Relaxed crystal structures

SrBeWO5 (C2/c), relaxed in r2SCAN+U:
{"group": "C2/c", "cell": {"a": 6.648, "b": 8.767, "c": 7.269, "beta": 114.42}, "sites": [["Sr", "4e", 0, 0.1624, 0.25], ["Be", "4e", 0, 0.1875, 0.75], ["W", "4b", 0, 0.5, 0], ["O", "4e", 0, 0.5641, 0.75], ["O", "8f", 0.2013, 0.0695, 0.9015], ["O", "8f", 0.4111, 0.2009, 0.3891]]}

Sr3Mn3W2O12 (P1), relaxed in r2SCAN+U:
{"group": "P1", "cell": {"a": 5.586, "b": 5.587, "c": 8.045, "alpha": 89.97, "beta": 89.91, "gamma": 90.74}, "sites": [["Mn", "1a", 0.51, 0.95, 0.25], ["Sr", "1a", 0.5301, -0.014, 0.7502], ["Sr", "1a", 1.0163, 0.4492, 0.2494], ["Sr", "1a", 0.0371, 0.4859, 0.749], ["W", "1a", 0.0277, -0.0377, 0.002], ["W", "1a", 0.5215, 0.4732, 0.497], ["Mn", "1a", 0.022, -0.0318, 0.4922], ["Mn", "1a", 0.5249, 0.4654, 0.0073], ["O", "1a", 0.1242, -0.0523, 0.2343], ["O", "1a", 0.9705, 1.0047, 0.768], ["O", "1a", 0.4868, 0.5614, 0.2645], ["O", "1a", 0.5761, 0.4253, 0.7309], ["O", "1a", 0.7344, 0.131, 0.0658], ["O", "1a", 0.2925, 0.7645, 0.9527], ["O", "1a", 0.8139, 0.6536, 0.4956], ["O", "1a", 0.2383, 0.2773, 0.5045], ["O", "1a", 0.2124, 0.2529, 0.9896], ["O", "1a", 0.8372, 0.6766, 0.0068], ["O", "1a", 0.324, 0.7376, 0.5471], ["O", "1a", 0.6888, 0.1785, 0.4328]]}

Sr2InWO6 (P21/c), relaxed in r2SCAN+U:
{"group": "P2_1/n", "cell": {"a": 5.706, "b": 5.746, "c": 8.139, "beta": 89.45}, "sites": [["Sr", "4e", 0.5043, 0.9685, 0.2512], ["W", "2a", 0, 0, 0], ["In", "2d", 0, 0, 0.5], ["O", "4e", 0.0706, 0.0201, 0.2416], ["O", "4e", 0.7339, 0.1993, 0.0323], ["O", "4e", 0.2064, 0.2787, 0.959]]}

Sr2SnWO6 (P21/c), relaxed in r2SCAN+U:
{"group": "P2_1/n", "cell": {"a": 5.789, "b": 6.085, "c": 8.31, "beta": 90.3}, "sites": [["Sr", "4e", 0.514, 0.948, 0.2454], ["W", "2a", 0, 0, 0], ["Sn", "2d", 0, 0, 0.5], ["O", "4e", 0.1015, 0.0506, 0.2187], ["O", "4e", 0.7268, 0.1723, 0.0415], ["O", "4e", 0.1654, 0.2621, 0.9338]]}

Sr2SnWO6 (P21), no spin, relaxed in r2SCAN+U:
{"group": "P2_1", "cell": {"a": 5.772, "b": 6.131, "c": 8.562, "beta": 89.41}, "sites": [["Sr", "2a", 0.2606, 0.948, 1.0291], ["Sr", "2a", 0.2391, 0.0727, 0.5093], ["W", "2a", 0.7534, 0.0052, 0.7373], ["Sn", "2a", 0.7431, 0.0479, 0.2721], ["O", "2a", 0.8771, 0.0318, 0.9323], ["O", "2a", 0.655, 0.9705, 0.5042], ["O", "2a", 0.4713, 0.124, 0.7973], ["O", "2a", 0.0212, 0.8137, 0.675], ["O", "2a", 0.8847, 0.2606, 0.6688], ["O", "2a", 0.588, 0.7081, 0.766]]}
